Relaxed structures from a DFT study of F on O's site in amorphous Ga2O3

They can include metastable forms and reference structures, such as a clean host or a free molecule. Learned potentials proposed many of the starting structures, and made any amorphous part.

A periodic cell (FGa72O107, charge +1), relaxed in r2SCAN:
180
Lattice="12.9476 0 0 0 12.9476 0 0 0 12.9476" pbc="T T T"
O 0.173 8.585 0.01
Ga 2.125 1.068 0.055
O 10.479 0.404 0.341
O 12.136 5.988 0.254
O 2.564 7.033 0.329
Ga 2.033 8.785 0.314
Ga 12.265 10.212 0.441
O 5.986 11.562 0.415
Ga 9.134 4.802 0.481
Ga 6.413 5.929 0.527
O 4.264 9.596 0.522
O 0.391 0.858 0.729
Ga 6.996 2.524 0.93
Ga 6.216 9.67 0.87
O 0.156 3.583 0.952
O 10.368 3.573 1.045
O 8.166 9.643 0.983
O 3.748 3.884 1.105
O 7.41 4.441 1.115
Ga 3.319 11.094 1.146
O 5.543 1.393 1.387
Ga 10.037 1.814 1.448
Ga 3.569 5.736 1.447
O 9.404 6.382 1.417
O 6.74 7.457 1.541
Ga 11.2 6.882 1.57
O 10.491 8.616 1.66
O 2.662 1.527 1.801
O 1.963 9.963 1.78
Ga 8.553 8 1.901
Ga 5.644 12.593 1.922
Ga 0.172 1.907 2.241
O 8.329 1.891 2.22
Ga 4.224 2.515 2.238
O 12.037 10.78 2.205
Ga 0.39 4.793 2.307
O 2.107 5.494 2.6
O 3.934 12.116 2.574
O 5.045 5.951 2.7
O 5.95 9.666 2.734
O 11.324 1.522 2.766
O 12.208 6.177 2.957
Ga 5.396 7.854 3.009
O 5.857 3.225 3.106
O 3.545 7.987 3.094
Ga 10.662 9.813 3.085
O 6.948 12.242 3.17
O 0.87 0.454 3.363
Ga 2.753 0.492 3.494
O 0.344 3.32 3.505
Ga 0.036 11.778 3.474
Ga 7.81 0.864 3.617
Ga 6.26 4.888 3.619
Ga 2.402 9.413 3.649
O 8.225 8.482 3.707
O 9.256 10.879 3.698
Ga 7.382 10.36 3.787
O 3.833 1.993 3.989
Ga 2.48 6.644 3.969
O 7.819 5.644 4.217
O 1.268 8 4.161
O 11.342 8.591 4.255
O 1.435 10.867 4.274
Ga 10.731 1.985 4.444
O 10.206 3.714 4.434
Ga 12.646 7.167 4.529
O 9.391 0.71 4.644
O 11.64 11.928 4.733
O 5.728 7.556 4.895
O 6.939 1.697 5.027
Ga 5.306 2.633 4.98
Ga 7.76 7.349 5.092
Ga 0.16 3.597 5.277
Ga 9.151 4.828 5.307
O 0.648 5.503 5.252
O 3.509 9.806 5.275
Ga 9.79 11.75 5.303
O 2.774 0.091 5.405
O 5.593 4.539 5.393
O 3.196 5.965 5.488
O 6.566 10.18 5.468
O 12.049 1.662 5.832
O 9.579 6.746 5.768
Ga 10.589 8.353 5.939
Ga 2.374 11.256 5.897
Ga 4.946 6.131 6.022
Ga 5.04 9.118 6.095
O 1.764 3.21 6.186
O 8.087 12.276 6.163
Ga 8.222 1.15 6.337
O 12.161 7.462 6.347
O 9.93 9.995 6.291
Ga 12.207 12.743 6.314
Ga 2.666 1.601 6.504
O 4.46 2.114 6.612
Ga 2.008 5.061 6.596
O 11.955 4.127 6.656
O 7.432 7.472 6.926
O 0.706 11.818 6.856
O 9.579 2.205 6.989
O 8.465 4.71 7.035
Ga 6.796 11.309 7.025
O 10.589 12.358 7.143
Ga 12.242 5.881 7.268
O 4.636 7.43 7.294
Ga 11.289 2.647 7.489
O 7.229 1.897 7.737
F 3.576 4.743 7.732
O 3.004 11.069 7.718
Ga 9.015 6.417 7.772
O 5.58 9.919 7.755
O 5.587 12.534 7.921
Ga 5.508 1.442 7.956
O 0.977 5.698 8.046
Ga 9.92 10.828 7.97
O 1.928 1.007 8.148
Ga 8.511 3.247 8.246
Ga 7.569 8.859 8.169
O 9.414 8.263 8.345
O 8.075 10.639 8.314
O 10.819 6.001 8.357
Ga 1.659 12.111 8.455
Ga 4.519 11.241 8.799
O 12.193 1.753 8.854
O 10.226 3.462 9.118
Ga 5.053 7.138 9.051
O 4.552 2.236 9.371
O 1.866 3.505 9.447
Ga 3.838 3.955 9.417
O 5.413 5.331 9.389
O 10.93 10.232 9.416
O 6.647 7.965 9.491
Ga 0.995 1.871 9.565
O 8.615 5.912 9.558
O 7.441 3.414 9.814
Ga 0.909 5.055 9.827
O 0.702 11.336 9.801
Ga 10.322 8.521 9.932
O 3.245 12.365 9.996
Ga 10.718 1.92 10.129
Ga 10.5 5.279 10.078
Ga 7.084 5.134 10.234
O 8.965 1.226 10.303
O 4.081 7.726 10.537
O 5.244 10.741 10.501
Ga 4.161 0.887 10.662
O 12.287 4.737 10.681
O 11.385 7.29 10.66
Ga 11.925 11.237 10.654
O 11.14 12.896 10.821
O 6.002 0.529 10.861
O 1.394 6.493 10.919
Ga 7.251 2.026 11.013
O 3.445 4.654 11.085
O 1.037 0.922 11.157
Ga 7.348 7.875 11.174
O 8.929 8.747 11.171
Ga 1.856 11.49 11.31
Ga 4.413 9.36 11.518
Ga 6.406 11.807 11.549
Ga 3.209 6.457 11.599
O 2.51 9.72 11.644
O 11.585 2.366 11.697
O 8.263 11.63 11.698
O 9.975 4.774 11.801
O 7.257 6.15 11.815
Ga 12.773 7.053 11.819
Ga 9.306 0.25 11.867
O 3.453 1.936 11.973
O 6.219 8.946 12.096
Ga 12.248 0.678 12.23
O 6.081 3.179 12.15
O 10.865 10.344 12.19
O 0.141 11.45 12.25
Ga 4.316 3.585 12.34
Ga 9.087 10.111 12.418
O 8.046 1.573 12.634
Ga 11.724 4.044 12.563
O 2.817 12.263 12.761
O 4.718 5.907 12.88

A periodic cell (FGa72O107, charge +1), relaxed in HSE06:
180
Lattice="12.9476 0 0 0 12.9476 0 0 0 12.9476" pbc="T T T"
O 0.18 8.585 0.009
Ga 2.132 1.066 0.058
O 10.484 0.426 0.332
O 12.123 6.002 0.25
O 2.609 7.046 0.328
Ga 2.034 8.781 0.314
Ga 12.27 10.21 0.436
O 6.006 11.573 0.413
Ga 9.138 4.803 0.478
Ga 6.424 5.923 0.508
O 4.279 9.623 0.515
O 0.393 0.891 0.713
Ga 7.002 2.517 0.916
Ga 6.221 9.687 0.862
O 0.139 3.6 0.968
O 10.361 3.569 1.031
O 8.165 9.62 0.966
O 3.741 3.87 1.115
O 7.414 4.432 1.084
Ga 3.315 11.096 1.144
O 5.562 1.394 1.412
Ga 10.034 1.817 1.448
Ga 3.576 5.72 1.449
O 9.4 6.375 1.424
Ga 11.193 6.873 1.579
O 6.737 7.427 1.551
O 10.48 8.6 1.676
O 2.679 1.514 1.798
O 1.978 9.953 1.78
Ga 8.544 7.991 1.904
Ga 5.649 12.59 1.924
Ga 0.159 1.908 2.24
O 8.327 1.879 2.213
Ga 4.233 2.507 2.243
O 12.039 10.766 2.203
Ga 0.395 4.791 2.326
O 2.106 5.511 2.597
O 3.938 12.115 2.564
O 5.016 5.959 2.725
O 5.969 9.657 2.722
O 11.317 1.537 2.77
O 12.213 6.176 2.959
Ga 5.401 7.856 3.009
O 5.845 3.24 3.123
O 3.554 8.007 3.11
Ga 10.664 9.803 3.084
O 6.953 12.239 3.169
O 0.871 0.438 3.331
Ga 2.752 0.492 3.486
O 0.347 3.314 3.513
Ga 0.035 11.769 3.471
Ga 7.809 0.862 3.615
Ga 6.231 4.899 3.642
O 8.217 8.474 3.708
Ga 2.4 9.415 3.66
O 9.257 10.861 3.71
Ga 7.381 10.357 3.792
O 3.84 1.979 3.987
Ga 2.505 6.655 3.961
O 7.799 5.641 4.231
O 1.279 7.992 4.165
O 11.353 8.587 4.254
O 1.431 10.864 4.276
Ga 10.722 1.981 4.45
O 10.191 3.704 4.455
Ga 12.658 7.165 4.528
O 9.386 0.706 4.644
O 11.638 11.928 4.726
O 5.725 7.559 4.899
O 6.937 1.691 5.022
Ga 5.305 2.629 4.979
Ga 7.755 7.347 5.095
Ga 0.164 3.593 5.284
Ga 9.139 4.832 5.305
O 0.639 5.494 5.263
O 3.502 9.815 5.285
Ga 9.789 11.744 5.307
O 2.75 0.097 5.398
O 5.572 4.545 5.408
O 3.186 5.975 5.494
O 6.558 10.186 5.467
O 12.039 1.652 5.832
O 9.576 6.745 5.764
Ga 10.595 8.345 5.928
Ga 2.368 11.262 5.899
Ga 4.934 6.144 6.023
Ga 5.034 9.13 6.1
O 1.767 3.209 6.187
O 8.088 12.276 6.169
Ga 8.215 1.148 6.336
O 12.158 7.448 6.339
O 9.946 9.984 6.292
Ga 12.202 12.735 6.307
Ga 2.663 1.599 6.505
O 4.458 2.098 6.606
Ga 2.001 5.063 6.595
O 11.962 4.114 6.661
O 7.445 7.476 6.925
O 0.704 11.823 6.858
O 9.573 2.191 7.001
O 8.471 4.709 7.034
Ga 6.798 11.307 7.027
O 10.591 12.342 7.132
Ga 12.242 5.872 7.262
O 4.644 7.437 7.297
Ga 11.281 2.641 7.484
O 7.221 1.908 7.726
F 3.564 4.744 7.743
O 3.006 11.089 7.719
Ga 9.024 6.414 7.769
O 5.573 9.933 7.752
O 5.596 12.537 7.928
Ga 5.507 1.442 7.953
O 0.971 5.692 8.047
Ga 9.927 10.817 7.965
O 1.917 1.008 8.148
Ga 8.507 3.248 8.244
Ga 7.586 8.85 8.169
O 8.082 10.626 8.298
O 10.821 5.995 8.352
O 9.421 8.259 8.352
Ga 1.656 12.113 8.456
Ga 4.521 11.25 8.8
O 12.184 1.765 8.855
O 10.219 3.465 9.115
Ga 5.055 7.144 9.053
O 4.546 2.236 9.363
Ga 3.83 3.951 9.421
O 5.411 5.341 9.388
O 10.929 10.241 9.421
O 1.858 3.508 9.463
O 8.618 5.905 9.547
O 6.649 7.971 9.487
Ga 0.987 1.875 9.561
O 7.439 3.416 9.815
Ga 0.905 5.062 9.83
O 0.707 11.34 9.803
Ga 10.328 8.529 9.933
O 3.252 12.369 10.001
Ga 10.715 1.933 10.128
Ga 10.499 5.273 10.071
Ga 7.084 5.141 10.215
O 8.973 1.232 10.309
O 4.085 7.724 10.543
O 5.245 10.746 10.507
O 11.399 7.308 10.649
Ga 4.162 0.893 10.661
O 12.284 4.753 10.682
Ga 11.929 11.245 10.658
O 11.147 12.901 10.828
O 6.002 0.532 10.857
O 1.396 6.486 10.933
Ga 7.25 2.026 11.011
O 1.03 0.93 11.148
O 3.453 4.652 11.084
Ga 7.347 7.884 11.169
O 8.927 8.753 11.164
Ga 1.857 11.483 11.31
Ga 4.417 9.364 11.521
Ga 6.411 11.815 11.546
Ga 3.215 6.453 11.598
O 11.586 2.385 11.686
O 2.518 9.72 11.653
O 8.268 11.634 11.703
O 9.979 4.79 11.801
O 7.249 6.157 11.794
Ga 12.768 7.056 11.816
Ga 9.312 0.254 11.866
O 3.452 1.935 11.973
O 6.214 8.934 12.101
Ga 12.253 0.706 12.216
O 6.07 3.155 12.155
O 10.866 10.344 12.196
O 0.144 11.439 12.245
Ga 4.315 3.587 12.349
Ga 9.089 10.111 12.413
O 8.045 1.569 12.625
Ga 11.722 4.057 12.565
O 2.803 12.26 12.763
O 4.726 5.858 12.884

A periodic cell (FGa72O107, charge -1), relaxed in r2SCAN:
180
Lattice="12.9476 0 0 0 12.9476 0 0 0 12.9476" pbc="T T T"
O 0.107 8.544 0.009
Ga 2.096 1.073 0.074
O 12.102 5.986 0.274
O 2.58 7.04 0.319
Ga 1.958 8.763 0.295
O 10.429 0.507 0.354
Ga 9.122 4.882 0.427
Ga 6.329 5.994 0.515
O 4.249 9.573 0.543
Ga 12.188 10.157 0.456
O 5.965 11.528 0.45
O 0.356 0.891 0.738
Ga 6.195 9.624 0.891
Ga 6.888 2.588 0.988
O 0.138 3.605 1.026
O 10.35 3.64 1.041
O 7.429 4.56 1.042
O 8.165 9.711 0.981
O 3.589 3.904 1.053
O 5.427 1.273 1.207
Ga 3.272 11.046 1.169
O 9.41 6.454 1.388
O 6.722 7.589 1.437
Ga 10.039 1.899 1.509
Ga 3.5 5.757 1.467
Ga 11.204 6.934 1.56
O 10.516 8.68 1.654
O 2.577 1.556 1.833
O 1.96 9.87 1.816
Ga 8.548 8.054 1.855
Ga 5.597 12.574 1.937
Ga 4.211 2.485 2.093
O 8.327 1.876 2.216
O 12.022 10.796 2.21
Ga 0.225 1.925 2.277
Ga 0.398 4.811 2.384
O 5.182 5.945 2.422
O 5.96 3.193 2.59
O 3.887 12.079 2.592
O 2.113 5.511 2.709
O 11.357 1.556 2.781
O 5.907 9.652 2.773
O 12.186 6.223 2.943
Ga 5.37 7.814 3.033
Ga 10.642 9.852 3.111
O 3.542 7.819 3.248
O 6.899 12.249 3.208
O 0.877 0.425 3.383
Ga 6.322 4.778 3.367
Ga 2.767 0.472 3.495
Ga 0.058 11.74 3.489
Ga 7.819 0.853 3.608
O 0.399 3.319 3.582
O 8.22 8.468 3.674
Ga 2.437 9.302 3.686
O 9.208 10.893 3.712
Ga 7.339 10.336 3.817
O 4.002 1.889 3.869
O 7.802 5.55 4.193
Ga 2.32 6.437 4.323
O 1.289 7.99 4.297
O 11.33 8.632 4.276
O 1.468 10.825 4.256
O 10.221 3.676 4.417
Ga 10.809 1.975 4.483
Ga 12.611 7.21 4.521
O 9.4 0.725 4.655
O 11.624 11.889 4.719
O 5.328 4.418 4.883
O 5.789 7.418 4.864
O 6.957 1.795 4.965
Ga 5.256 2.582 5.029
Ga 7.759 7.291 5.04
O 0.67 5.626 5.128
Ga 0.412 3.794 5.33
Ga 9.183 4.812 5.265
O 3.534 9.809 5.289
Ga 9.754 11.769 5.311
O 2.759 0.093 5.414
O 6.562 10.139 5.514
O 9.6 6.731 5.686
O 3.207 5.8 5.811
O 12.051 1.584 5.881
Ga 2.376 11.232 5.884
Ga 5.043 6.001 6.015
Ga 10.577 8.347 5.964
Ga 5.016 9.105 6.183
O 8.022 12.326 6.151
Ga 8.218 1.207 6.316
O 1.899 3.221 6.288
O 9.903 9.997 6.277
Ga 12.191 12.696 6.313
O 12.153 7.462 6.364
Ga 2.638 1.537 6.588
O 4.441 2.063 6.635
O 12.082 4.118 6.652
O 0.671 11.724 6.836
O 7.526 7.509 6.888
O 9.599 2.2 7.025
O 8.604 4.71 7.019
Ga 6.767 11.337 7.053
O 10.555 12.343 7.122
O 4.662 7.525 7.247
Ga 2.535 4.768 7.29
F 5.9 5.051 7.278
Ga 12.38 5.884 7.289
Ga 11.341 2.634 7.45
O 7.228 1.982 7.699
Ga 9.088 6.415 7.731
O 2.995 11.092 7.726
O 5.538 10.023 7.791
Ga 5.526 1.515 8.022
Ga 9.924 10.82 7.961
O 5.595 12.607 7.97
O 1.059 5.66 8.133
Ga 7.65 8.863 8.127
O 1.813 0.935 8.154
Ga 8.541 3.286 8.262
O 10.901 6.009 8.34
O 9.495 8.285 8.303
O 8.085 10.651 8.302
Ga 1.592 12.043 8.447
O 12.075 1.621 8.837
Ga 4.493 11.331 8.834
Ga 5.056 7.262 9.01
O 10.265 3.512 9.126
Ga 3.991 4.222 9.184
O 4.579 2.37 9.386
O 6.673 8.041 9.448
O 10.926 10.264 9.42
O 1.575 3.368 9.479
O 8.656 5.974 9.526
Ga 0.849 1.754 9.609
O 5.386 5.537 9.659
O 7.427 3.498 9.81
O 0.658 11.304 9.819
Ga 0.964 5 9.938
Ga 10.3 8.569 9.942
O 3.223 12.446 10.006
Ga 10.678 1.95 10.131
Ga 10.521 5.339 10.076
Ga 7.124 5.234 10.237
O 8.92 1.316 10.33
O 4.051 7.832 10.511
O 5.191 10.821 10.539
Ga 4.105 1.016 10.64
O 11.28 7.31 10.709
Ga 11.881 11.26 10.7
O 12.3 4.9 10.815
O 5.946 0.607 10.88
O 3.27 4.68 10.926
O 1.384 6.568 10.91
O 11.076 12.909 10.872
Ga 7.15 2.144 11.052
O 8.868 8.863 11.109
O 0.984 0.757 11.178
Ga 7.307 7.952 11.156
Ga 1.786 11.582 11.343
Ga 3.216 6.488 11.538
Ga 4.365 9.425 11.534
Ga 6.327 11.889 11.603
O 11.653 2.407 11.652
O 2.463 9.787 11.693
O 8.199 11.735 11.722
O 9.943 4.764 11.761
O 7.28 6.245 11.825
Ga 12.722 6.968 11.78
Ga 9.216 0.366 11.91
O 3.347 2 11.97
O 6.194 9.026 12.065
O 5.97 3.243 12.159
O 10.807 10.355 12.19
Ga 12.181 0.689 12.272
Ga 4.2 3.723 12.256
O 0.083 11.419 12.293
Ga 9.018 10.2 12.388
O 7.975 1.693 12.65
Ga 11.716 4.066 12.594
O 4.66 5.819 12.756
O 2.775 12.266 12.824

A periodic cell (FGa72O107, charge -1), relaxed in HSE06:
180
Lattice="12.9476 0 0 0 12.9476 0 0 0 12.9476" pbc="T T T"
O 0.116 8.546 0.009
Ga 2.102 1.069 0.078
O 10.435 0.525 0.345
O 12.091 5.999 0.267
O 2.607 7.048 0.317
Ga 1.963 8.759 0.297
Ga 9.125 4.885 0.427
Ga 6.336 5.994 0.5
O 4.26 9.585 0.536
Ga 12.193 10.156 0.45
O 5.975 11.527 0.455
O 0.358 0.923 0.723
Ga 6.2 9.621 0.888
Ga 6.891 2.588 0.988
O 0.121 3.621 1.039
O 10.341 3.637 1.029
O 7.43 4.56 1.01
O 8.166 9.695 0.971
O 3.592 3.894 1.058
O 5.447 1.267 1.229
Ga 3.275 11.043 1.166
O 9.406 6.449 1.396
O 6.72 7.58 1.432
Ga 10.031 1.902 1.506
Ga 3.508 5.743 1.462
Ga 11.197 6.926 1.565
O 10.507 8.666 1.665
O 2.595 1.546 1.829
O 1.981 9.86 1.819
Ga 8.541 8.048 1.859
Ga 5.602 12.563 1.943
Ga 4.225 2.476 2.092
O 8.325 1.859 2.216
O 12.021 10.781 2.208
Ga 0.208 1.929 2.274
Ga 0.406 4.811 2.398
O 5.174 5.951 2.426
O 5.964 3.209 2.576
O 3.888 12.077 2.584
O 2.118 5.523 2.703
O 11.347 1.568 2.781
O 5.917 9.635 2.771
O 12.192 6.222 2.939
Ga 5.37 7.808 3.041
Ga 10.641 9.843 3.11
O 6.9 12.239 3.213
O 0.875 0.414 3.349
O 3.548 7.828 3.286
Ga 6.3 4.783 3.379
Ga 2.764 0.475 3.483
Ga 0.053 11.736 3.483
Ga 7.815 0.844 3.61
O 0.408 3.314 3.585
O 8.212 8.456 3.676
Ga 2.432 9.306 3.698
O 9.204 10.87 3.728
Ga 7.331 10.322 3.831
O 4.015 1.877 3.862
O 7.796 5.531 4.194
Ga 2.331 6.449 4.316
O 1.289 7.99 4.297
O 11.332 8.624 4.272
O 1.46 10.827 4.257
O 10.216 3.661 4.44
Ga 10.798 1.963 4.485
Ga 12.618 7.206 4.514
O 9.392 0.714 4.658
O 11.619 11.886 4.711
O 5.313 4.403 4.886
O 5.806 7.384 4.853
O 6.951 1.782 4.965
Ga 5.253 2.571 5.032
Ga 7.757 7.274 5.037
O 0.68 5.623 5.11
Ga 0.424 3.8 5.328
Ga 9.174 4.805 5.262
O 3.518 9.828 5.303
Ga 9.747 11.758 5.316
O 2.729 0.108 5.404
O 6.545 10.135 5.527
O 9.601 6.72 5.678
O 3.206 5.813 5.813
O 12.034 1.569 5.881
Ga 2.361 11.25 5.885
Ga 5.037 6.012 6.004
Ga 10.579 8.332 5.95
Ga 4.988 9.144 6.215
O 8.019 12.323 6.162
Ga 8.213 1.202 6.319
O 1.902 3.226 6.291
O 9.919 9.98 6.281
Ga 12.179 12.685 6.304
O 12.148 7.443 6.351
Ga 2.632 1.54 6.592
O 4.437 2.045 6.633
O 12.095 4.108 6.65
O 0.664 11.731 6.838
O 7.551 7.505 6.884
O 9.593 2.188 7.038
O 8.609 4.703 7.016
Ga 6.766 11.336 7.069
O 10.552 12.323 7.114
O 4.67 7.547 7.242
Ga 2.534 4.777 7.286
F 5.898 5.067 7.258
Ga 12.375 5.876 7.287
Ga 11.335 2.628 7.438
O 7.222 1.993 7.69
Ga 9.096 6.404 7.726
O 2.99 11.124 7.724
O 5.514 10.055 7.804
Ga 5.527 1.52 8.021
Ga 9.931 10.804 7.958
O 5.606 12.617 7.986
O 1.052 5.657 8.13
Ga 7.682 8.842 8.126
O 1.801 0.94 8.155
Ga 8.537 3.286 8.263
O 10.901 6 8.336
O 9.511 8.278 8.312
O 8.09 10.631 8.288
Ga 1.582 12.05 8.448
O 12.07 1.645 8.84
Ga 4.486 11.356 8.844
Ga 5.058 7.274 9.006
O 10.253 3.517 9.126
Ga 3.992 4.224 9.191
O 4.58 2.37 9.382
O 6.676 8.052 9.439
O 10.925 10.272 9.427
O 1.575 3.376 9.502
O 8.657 5.97 9.516
Ga 0.845 1.766 9.609
O 5.391 5.546 9.634
O 7.426 3.499 9.817
O 0.661 11.308 9.822
Ga 0.954 5.006 9.934
Ga 10.308 8.577 9.949
O 3.227 12.457 10.011
Ga 10.674 1.965 10.129
Ga 10.52 5.335 10.072
Ga 7.122 5.241 10.221
O 8.927 1.322 10.338
O 4.057 7.831 10.514
Ga 4.114 1.021 10.643
O 5.184 10.834 10.55
O 11.303 7.324 10.693
Ga 11.883 11.27 10.705
O 12.295 4.91 10.811
O 5.949 0.609 10.891
O 3.297 4.678 10.93
O 1.39 6.552 10.922
O 11.083 12.915 10.876
Ga 7.151 2.147 11.06
Ga 7.306 7.963 11.148
O 8.872 8.864 11.109
O 0.974 0.765 11.171
Ga 1.784 11.575 11.346
Ga 3.227 6.483 11.54
Ga 4.369 9.43 11.535
O 11.647 2.426 11.646
Ga 6.329 11.891 11.61
O 2.47 9.787 11.702
O 8.203 11.74 11.733
O 9.949 4.787 11.765
O 7.265 6.256 11.803
Ga 12.724 6.972 11.778
Ga 9.219 0.371 11.911
O 3.347 1.992 11.972
O 6.196 9.031 12.06
O 5.961 3.222 12.168
O 10.807 10.356 12.195
Ga 12.184 0.718 12.258
Ga 4.2 3.713 12.263
O 0.085 11.41 12.289
Ga 9.019 10.201 12.388
Ga 11.712 4.08 12.596
O 7.981 1.7 12.651
O 4.664 5.804 12.763
O 2.76 12.259 12.827
